Relaxed structures: I41/amd TiO2(112) on P-4m2 Ga2AsP(100) [zincblende (110)]

3 cells of TiO2(112) on 4 of Ga2AsP(100), with [11-1] along [001]; the film is strained by +1.9% and −2.6% in the plane and +0.7% along its normal. The learned potential PET-MAD placed the film on the substrate, for up to three pairs of terminations. DFT then relaxed up to 6 Å on each side of the interface, with the rest of the substrate held and the rest of the film rigid, and the same atoms of each slab alone.

The interface (24 As, 48 Ga, 96 O, 24 P and 48 Ti atoms), relaxed in r2SCAN+rVV10:
240
Lattice="0 5.5611 0 -15.6489 0 0 0 0 56" pbc="T T F"
As -11.736 0.17 7.095
As -7.824 0.17 7.095
As -3.912 0.17 7.095
As 0 0.17 7.095
Ga -13.693 4.547 7.83
Ga -9.781 4.547 7.83
Ga -5.869 4.547 7.83
Ga -1.956 4.547 7.83
Ga -15.642 1.435 9.217
Ga -11.73 1.435 9.217
Ga -7.818 1.435 9.217
Ga -3.906 1.435 9.217
P -13.687 2.784 9.364
P -9.775 2.784 9.364
P -5.863 2.784 9.364
P -1.951 2.784 9.364
As -15.645 0.038 11.256
As -11.733 0.038 11.256
As -7.821 0.038 11.256
As -3.908 0.038 11.256
Ga -13.689 4.15 11.314
Ga -9.776 4.15 11.314
Ga -5.864 4.15 11.314
Ga -1.952 4.15 11.314
Ga -11.737 1.439 13.242
Ga -7.824 1.439 13.242
Ga -3.912 1.439 13.242
Ga 0 1.439 13.242
P -13.693 2.781 13.242
P -9.781 2.781 13.242
P -5.868 2.781 13.242
P -1.956 2.781 13.242
As -11.737 0 15.198
As -7.824 0 15.198
As -3.912 0 15.198
As 0 0 15.198
Ga -13.693 4.122 15.198
Ga -9.781 4.122 15.198
Ga -5.868 4.122 15.198
Ga -1.956 4.122 15.198
Ga -11.737 1.439 17.154
Ga -7.824 1.439 17.154
Ga -3.912 1.439 17.154
Ga 0 1.439 17.154
P -13.693 2.781 17.154
P -9.781 2.781 17.154
P -5.868 2.781 17.154
P -1.956 2.781 17.154
As -11.737 0 19.11
As -7.824 0 19.11
As -3.912 0 19.11
As 0 0 19.11
Ga -13.693 4.122 19.11
Ga -9.781 4.122 19.11
Ga -5.868 4.122 19.11
Ga -1.956 4.122 19.11
Ga -11.737 1.439 21.066
Ga -7.824 1.439 21.066
Ga -3.912 1.439 21.066
Ga 0 1.439 21.066
P -13.693 2.781 21.066
P -9.781 2.781 21.066
P -5.868 2.781 21.066
P -1.956 2.781 21.066
As -11.737 0 23.022
As -7.824 0 23.022
As -3.912 0 23.022
As 0 0 23.022
Ga -13.693 4.122 23.022
Ga -9.781 4.122 23.022
Ga -5.868 4.122 23.022
Ga -1.956 4.122 23.022
Ga -7.853 1.491 24.91
P -5.864 2.769 24.926
Ga -11.743 1.438 24.977
Ga -3.893 1.437 24.985
Ga -0.005 1.412 25.03
P -13.699 2.778 25.003
P -9.797 2.801 24.992
P -1.957 2.798 24.997
As -7.851 0.001 26.816
Ga -5.898 4.182 26.8
As -11.714 5.509 26.9
As -3.953 0.042 26.978
Ga -13.664 4.093 27.008
Ga -9.766 4.108 26.996
Ga -2.008 4.127 26.995
As -0.008 5.494 27.003
Ga -7.755 1.736 28.399
Ga -4.078 1.814 28.644
Ga -0.064 1.635 28.726
Ga -11.639 1.406 28.788
P -13.605 2.661 28.868
P -6.016 3.127 28.856
P -9.73 2.767 28.983
P -2.012 2.878 28.953
O -11.29 0.492 30.366
O -4.467 1.59 30.583
O -15.497 1.52 30.662
O -3.598 4.619 30.746
O -13.932 4.686 30.841
O -8.599 4.932 30.765
Ti -14.124 2.992 31.46
Ti -8.788 3.326 31.451
Ti -10.135 0.183 31.611
Ti -3.654 3.042 31.584
Ti -4.745 0.147 31.741
Ti -15.156 0.131 31.76
O -8.974 1.459 32.325
O -10.229 3.933 32.373
O -15.484 3.769 32.474
O -4.915 3.859 32.639
O -14.046 1.188 32.659
O -6.41 0.352 32.759
O -12.707 3.158 32.818
O -7.454 3.224 32.791
O -1.066 0.307 32.949
O -3.775 1.048 32.882
O -2.289 3.041 32.862
O -11.358 0.446 33.117
Ti -7.625 1.483 33.752
Ti -12.717 1.478 33.947
Ti -6.301 4.243 33.931
Ti -1.057 4.159 33.879
Ti -11.527 4.255 33.896
Ti -2.286 1.36 33.971
O -6.307 2.469 34.815
O -12.829 5.209 34.845
O -7.604 5.298 34.808
O -1.019 2.429 34.877
O -11.528 2.552 34.914
O -2.379 5.167 34.878
O -8.927 1.724 35.195
O -15.398 4.496 35.246
O -10.147 4.497 35.237
O -14.044 1.732 35.322
O -5.008 4.525 35.303
O -3.582 1.749 35.369
Ti -15.389 2.766 36.241
Ti -10.173 2.766 36.241
Ti -4.956 2.766 36.241
Ti -14.1 5.546 36.24
Ti -8.884 5.546 36.24
Ti -3.667 5.546 36.24
O -15.407 1.018 37.207
O -10.191 1.018 37.207
O -4.975 1.018 37.207
O -14.082 3.8 37.209
O -8.866 3.8 37.209
O -3.65 3.8 37.209
O -12.798 0.288 37.622
O -7.581 0.288 37.622
O -2.365 0.288 37.622
O -11.476 3.067 37.62
O -6.26 3.067 37.62
O -1.044 3.067 37.62
Ti -11.492 1.321 38.589
Ti -6.276 1.321 38.589
Ti -1.059 1.321 38.589
Ti -12.781 4.103 38.59
Ti -7.564 4.103 38.59
Ti -2.348 4.103 38.59
O -12.799 2.355 39.556
O -7.583 2.355 39.556
O -2.367 2.355 39.556
O -11.474 5.136 39.558
O -6.258 5.136 39.558
O -1.042 5.136 39.558
O -15.406 1.625 39.971
O -10.189 1.625 39.971
O -4.973 1.625 39.971
O -14.085 4.404 39.97
O -8.868 4.404 39.97
O -3.652 4.404 39.97
Ti -14.1 2.658 40.939
Ti -8.884 2.658 40.939
Ti -3.667 2.658 40.939
Ti -15.389 5.439 40.94
Ti -10.173 5.439 40.94
Ti -4.956 5.439 40.94
O -14.082 0.912 41.908
O -8.866 0.912 41.908
O -3.65 0.912 41.908
O -15.407 3.692 41.906
O -10.191 3.692 41.906
O -4.975 3.692 41.906
O -11.476 0.18 42.319
O -6.26 0.18 42.319
O -1.044 0.18 42.319
O -12.798 2.962 42.321
O -7.581 2.962 42.321
O -2.365 2.962 42.321
Ti -12.781 1.215 43.289
Ti -7.564 1.215 43.289
Ti -2.348 1.215 43.289
Ti -11.492 3.995 43.288
Ti -6.276 3.995 43.288
Ti -1.059 3.995 43.288
O -11.453 2.267 44.249
O -6.237 2.267 44.249
O -1.021 2.267 44.249
O -12.818 5.048 44.247
O -7.602 5.048 44.247
O -2.385 5.048 44.247
O -14.067 1.557 44.656
O -8.851 1.557 44.656
O -3.634 1.557 44.656
O -15.421 4.337 44.656
O -10.204 4.337 44.656
O -4.988 4.337 44.656
Ti -15.306 2.585 45.615
Ti -10.089 2.585 45.615
Ti -4.873 2.585 45.615
Ti -14.184 5.365 45.616
Ti -8.968 5.365 45.616
Ti -3.751 5.365 45.616
O -15.442 0.89 46.61
O -10.226 0.89 46.61
O -5.01 0.89 46.61
O -14.044 3.671 46.611
O -8.828 3.671 46.611
O -3.611 3.671 46.611
O -12.893 0.239 46.951
O -7.677 0.239 46.951
O -2.461 0.239 46.951
O -11.373 3.02 46.955
O -6.157 3.02 46.955
O -0.941 3.02 46.955
Ti -11.712 1.117 47.928
Ti -6.495 1.117 47.928
Ti -1.279 1.117 47.928
Ti -12.562 3.898 47.927
Ti -7.346 3.898 47.927
Ti -2.129 3.898 47.927
O -12.745 2.374 48.898
O -7.529 2.374 48.898
O -2.312 2.374 48.898
O -11.531 5.156 48.901
O -6.315 5.156 48.901
O -1.099 5.156 48.901

The strained slab of I41/amd TiO2(112) alone (96 O and 48 Ti atoms), relaxed in r2SCAN+rVV10:
144
Lattice="0 5.5611 0 -15.6489 0 0 0 0 32" pbc="T T F"
O -15.344 1.671 6.861
O -10.129 1.672 6.862
O -4.912 1.671 6.861
O -14.155 4.452 6.861
O -8.941 4.452 6.86
O -3.723 4.452 6.861
Ti -15.19 0.143 7.823
Ti -9.975 0.144 7.823
Ti -4.758 0.143 7.823
Ti -14.309 2.924 7.822
Ti -9.093 2.924 7.822
Ti -3.876 2.924 7.823
O -14.019 1.006 8.826
O -8.802 1.006 8.825
O -3.586 1.006 8.826
O -15.48 3.787 8.826
O -10.263 3.787 8.827
O -5.047 3.787 8.826
O -11.465 0.351 9.127
O -6.248 0.351 9.127
O -1.032 0.351 9.127
O -12.818 3.132 9.127
O -7.601 3.132 9.126
O -2.385 3.132 9.127
Ti -12.719 1.455 10.142
Ti -7.503 1.455 10.141
Ti -2.287 1.455 10.142
Ti -11.564 4.236 10.142
Ti -6.347 4.235 10.142
Ti -1.131 4.235 10.141
O -11.474 2.475 11.107
O -6.257 2.475 11.107
O -1.041 2.475 11.107
O -12.809 5.255 11.107
O -7.593 5.255 11.107
O -2.376 5.255 11.107
O -14.071 1.763 11.509
O -8.855 1.763 11.509
O -3.638 1.763 11.509
O -15.427 4.543 11.509
O -10.211 4.544 11.51
O -4.995 4.543 11.509
Ti -14.105 0.028 12.474
Ti -8.889 0.028 12.474
Ti -3.672 0.028 12.474
Ti -15.394 2.81 12.475
Ti -10.178 2.81 12.475
Ti -4.961 2.81 12.475
O -15.412 1.062 13.441
O -10.196 1.062 13.441
O -4.98 1.062 13.441
O -14.087 3.843 13.444
O -8.871 3.843 13.444
O -3.655 3.843 13.444
O -12.803 0.332 13.856
O -7.586 0.332 13.856
O -2.37 0.332 13.856
O -11.481 3.111 13.855
O -6.265 3.111 13.855
O -1.049 3.111 13.855
Ti -11.497 1.365 14.824
Ti -6.281 1.365 14.824
Ti -1.064 1.365 14.824
Ti -12.786 4.146 14.825
Ti -7.569 4.146 14.825
Ti -2.353 4.146 14.825
O -12.804 2.399 15.791
O -7.588 2.399 15.791
O -2.372 2.399 15.791
O -11.479 5.18 15.793
O -6.263 5.18 15.793
O -1.046 5.18 15.793
O -15.411 1.669 16.206
O -10.194 1.669 16.206
O -4.978 1.669 16.206
O -14.089 4.448 16.204
O -8.873 4.448 16.204
O -3.657 4.448 16.204
Ti -14.105 2.702 17.173
Ti -8.889 2.702 17.173
Ti -3.672 2.702 17.173
Ti -15.394 5.483 17.174
Ti -10.178 5.483 17.174
Ti -4.961 5.483 17.174
O -14.087 0.956 18.142
O -8.871 0.956 18.142
O -3.655 0.956 18.142
O -15.412 3.736 18.14
O -10.196 3.736 18.14
O -4.98 3.736 18.14
O -11.481 0.224 18.554
O -6.265 0.224 18.554
O -1.049 0.224 18.554
O -12.803 3.006 18.555
O -7.586 3.006 18.555
O -2.37 3.006 18.555
Ti -12.786 1.259 19.524
Ti -7.569 1.259 19.524
Ti -2.353 1.259 19.524
Ti -11.497 4.039 19.523
Ti -6.281 4.039 19.523
Ti -1.064 4.039 19.523
O -11.458 2.311 20.483
O -6.242 2.311 20.483
O -1.026 2.311 20.483
O -12.823 5.091 20.481
O -7.607 5.091 20.481
O -2.39 5.091 20.481
O -14.072 1.601 20.89
O -8.856 1.601 20.89
O -3.639 1.601 20.89
O -15.426 4.381 20.891
O -10.21 4.381 20.891
O -4.993 4.381 20.891
Ti -15.311 2.629 21.849
Ti -10.095 2.629 21.849
Ti -4.878 2.629 21.849
Ti -14.189 5.409 21.851
Ti -8.973 5.409 21.851
Ti -3.756 5.409 21.851
O -15.447 0.933 22.844
O -10.231 0.933 22.844
O -5.014 0.933 22.844
O -14.049 3.715 22.846
O -8.833 3.715 22.846
O -3.616 3.715 22.846
O -12.898 0.283 23.186
O -7.682 0.283 23.186
O -2.466 0.283 23.186
O -11.378 3.063 23.19
O -6.162 3.063 23.19
O -0.946 3.063 23.19
Ti -11.717 1.16 24.163
Ti -6.5 1.16 24.163
Ti -1.284 1.16 24.163
Ti -12.567 3.942 24.161
Ti -7.351 3.942 24.161
Ti -2.134 3.942 24.161
O -12.75 2.418 25.133
O -7.534 2.418 25.133
O -2.317 2.418 25.133
O -11.536 5.199 25.136
O -6.32 5.199 25.136
O -1.104 5.199 25.136

The interface (24 As, 48 Ga, 96 O, 24 P and 48 Ti atoms), relaxed in r2SCAN+rVV10:
240
Lattice="0 5.5611 0 -15.6489 0 0 0 0 56" pbc="T T F"
P -13.693 2.947 7.207
P -9.78 2.947 7.207
P -5.868 2.947 7.207
P -1.956 2.947 7.207
Ga -11.738 1.808 7.748
Ga -7.826 1.808 7.748
Ga -3.914 1.808 7.748
Ga -0.001 1.808 7.748
Ga -13.688 4.116 9.275
Ga -9.775 4.116 9.275
Ga -5.863 4.116 9.275
Ga -1.951 4.116 9.275
As -15.644 5.553 9.319
As -11.732 5.553 9.319
As -7.82 5.553 9.319
As -3.908 5.553 9.319
Ga -15.647 1.444 11.29
Ga -11.735 1.444 11.29
Ga -7.823 1.444 11.29
Ga -3.91 1.444 11.29
P -13.691 2.796 11.276
P -9.779 2.796 11.276
P -5.867 2.796 11.276
P -1.955 2.796 11.276
As -11.737 0 13.237
As -7.824 0 13.237
As -3.912 0 13.237
As 0 0 13.237
Ga -13.693 4.122 13.237
Ga -9.781 4.122 13.237
Ga -5.868 4.122 13.237
Ga -1.956 4.122 13.237
Ga -11.737 1.439 15.193
Ga -7.824 1.439 15.193
Ga -3.912 1.439 15.193
Ga 0 1.439 15.193
P -13.693 2.781 15.193
P -9.781 2.781 15.193
P -5.868 2.781 15.193
P -1.956 2.781 15.193
As -11.737 0 17.149
As -7.824 0 17.149
As -3.912 0 17.149
As 0 0 17.149
Ga -13.693 4.122 17.149
Ga -9.781 4.122 17.149
Ga -5.868 4.122 17.149
Ga -1.956 4.122 17.149
Ga -11.737 1.439 19.105
Ga -7.824 1.439 19.105
Ga -3.912 1.439 19.105
Ga 0 1.439 19.105
P -13.693 2.781 19.105
P -9.781 2.781 19.105
P -5.868 2.781 19.105
P -1.956 2.781 19.105
As -11.737 0 21.061
As -7.824 0 21.061
As -3.912 0 21.061
As 0 0 21.061
Ga -13.693 4.122 21.061
Ga -9.781 4.122 21.061
Ga -5.868 4.122 21.061
Ga -1.956 4.122 21.061
Ga -11.737 1.439 23.017
Ga -7.824 1.439 23.017
Ga -3.912 1.439 23.017
Ga 0 1.439 23.017
P -13.693 2.781 23.017
P -9.781 2.781 23.017
P -5.868 2.781 23.017
P -1.956 2.781 23.017
Ga -9.759 4.138 24.928
Ga -13.745 4.167 24.935
As -11.751 5.526 24.935
As -3.918 0.019 25.039
As -0.02 0.052 25.015
Ga -5.862 4.099 24.985
Ga -1.958 4.129 24.976
As -7.808 5.556 24.977
Ga -11.837 1.547 26.754
P -9.815 2.68 26.782
P -5.928 2.72 26.929
P -1.919 2.772 26.925
P -13.677 2.922 26.919
Ga -7.881 1.339 27.012
Ga -15.546 1.502 27.003
Ga -3.909 1.474 27.051
Ga -9.917 4.218 28.471
As -11.922 0.017 28.611
Ga -5.935 4.349 28.608
Ga -1.834 4.383 28.63
As -15.35 5.544 28.925
As -3.897 0.081 29.035
As -8.068 5.558 29.017
Ga -13.565 3.756 29.225
O -11.463 0.881 30.236
O -1.232 3.577 30.266
O -10.401 3.684 30.389
O -5.62 3.745 30.456
O -6.34 1.042 30.605
O -1.823 0.761 31.013
Ti -11.669 2.605 31.341
Ti -0.361 5.404 31.443
Ti -10.43 5.306 31.476
Ti -5.286 5.402 31.511
Ti -6.427 2.534 31.638
Ti -1.425 2.465 31.623
O -15.568 1.587 32.274
O -10.548 1.52 32.407
O -11.65 4.34 32.387
O -8.03 2.502 32.626
O -5.389 1.55 32.739
O -13.072 2.398 32.689
O -2.923 2.516 32.722
O -1.104 4.186 32.706
O -6.338 4.362 32.678
O -14.278 5.153 32.701
O -8.989 5.221 32.665
O -3.761 5.258 32.709
Ti -14.3 1.277 33.717
Ti -13.119 4.085 33.741
Ti -9.157 1.369 33.753
Ti -2.625 4.147 33.8
Ti -7.822 4.156 33.796
Ti -3.906 1.335 33.866
O -13.017 0.302 34.703
O -2.566 0.336 34.742
O -7.811 0.354 34.701
O -14.377 3.086 34.695
O -9.15 3.082 34.719
O -3.94 3.106 34.792
O -15.638 1.035 35.121
O -10.421 1.031 35.148
O -11.757 3.815 35.163
O -6.609 3.796 35.236
O -5.145 0.993 35.261
O -1.391 3.79 35.262
Ti -10.446 2.778 36.133
Ti -5.23 2.778 36.133
Ti -0.014 2.778 36.133
Ti -11.735 5.557 36.134
Ti -6.519 5.557 36.134
Ti -1.302 5.557 36.134
O -11.754 1.744 37.1
O -6.537 1.744 37.1
O -1.321 1.744 37.1
O -15.645 4.524 37.102
O -10.428 4.524 37.102
O -5.212 4.524 37.102
O -14.36 2.474 37.515
O -9.144 2.474 37.515
O -3.927 2.474 37.515
O -13.039 5.256 37.514
O -7.822 5.256 37.514
O -2.606 5.256 37.514
Ti -13.054 1.441 38.482
Ti -7.838 1.441 38.482
Ti -2.622 1.441 38.482
Ti -14.343 4.221 38.484
Ti -9.127 4.221 38.484
Ti -3.91 4.221 38.484
O -14.362 0.407 39.45
O -9.145 0.407 39.45
O -3.929 0.407 39.45
O -13.036 3.187 39.452
O -7.82 3.187 39.452
O -2.604 3.187 39.452
O -11.752 1.137 39.864
O -6.535 1.137 39.864
O -1.319 1.137 39.864
O -15.647 3.919 39.863
O -10.431 3.919 39.863
O -5.214 3.919 39.863
Ti -10.446 0.104 40.832
Ti -5.23 0.104 40.832
Ti -0.014 0.104 40.832
Ti -11.735 2.884 40.833
Ti -6.519 2.884 40.833
Ti -1.302 2.884 40.833
O -15.645 1.85 41.801
O -10.428 1.85 41.801
O -5.212 1.85 41.801
O -11.754 4.632 41.799
O -6.537 4.632 41.799
O -1.321 4.632 41.799
O -13.039 2.582 42.212
O -7.822 2.582 42.212
O -2.606 2.582 42.212
O -14.36 5.362 42.214
O -9.144 5.362 42.214
O -3.927 5.362 42.214
Ti -14.343 1.547 43.182
Ti -9.127 1.547 43.182
Ti -3.91 1.547 43.182
Ti -13.054 4.329 43.181
Ti -7.838 4.329 43.181
Ti -2.622 4.329 43.181
O -13.016 0.495 44.142
O -7.799 0.495 44.142
O -2.583 0.495 44.142
O -14.38 3.276 44.14
O -9.164 3.276 44.14
O -3.948 3.276 44.14
O -15.629 1.205 44.549
O -10.413 1.205 44.549
O -5.197 1.205 44.549
O -11.767 3.986 44.549
O -6.551 3.986 44.549
O -1.334 3.986 44.549
Ti -11.652 0.177 45.508
Ti -6.436 0.177 45.508
Ti -1.219 0.177 45.508
Ti -10.53 2.958 45.509
Ti -5.314 2.958 45.509
Ti -0.097 2.958 45.509
O -11.788 1.872 46.503
O -6.572 1.872 46.503
O -1.355 1.872 46.503
O -15.606 4.652 46.504
O -10.39 4.652 46.504
O -5.174 4.652 46.504
O -14.455 2.523 46.844
O -9.239 2.523 46.844
O -4.023 2.523 46.844
O -12.936 5.303 46.849
O -7.719 5.303 46.849
O -2.503 5.303 46.849
Ti -13.274 1.645 47.821
Ti -8.058 1.645 47.821
Ti -2.841 1.645 47.821
Ti -14.124 4.425 47.82
Ti -8.908 4.425 47.82
Ti -3.692 4.425 47.82
O -14.307 0.388 48.791
O -9.091 0.388 48.791
O -3.874 0.388 48.791
O -13.094 3.168 48.795
O -7.877 3.168 48.795
O -2.661 3.168 48.795
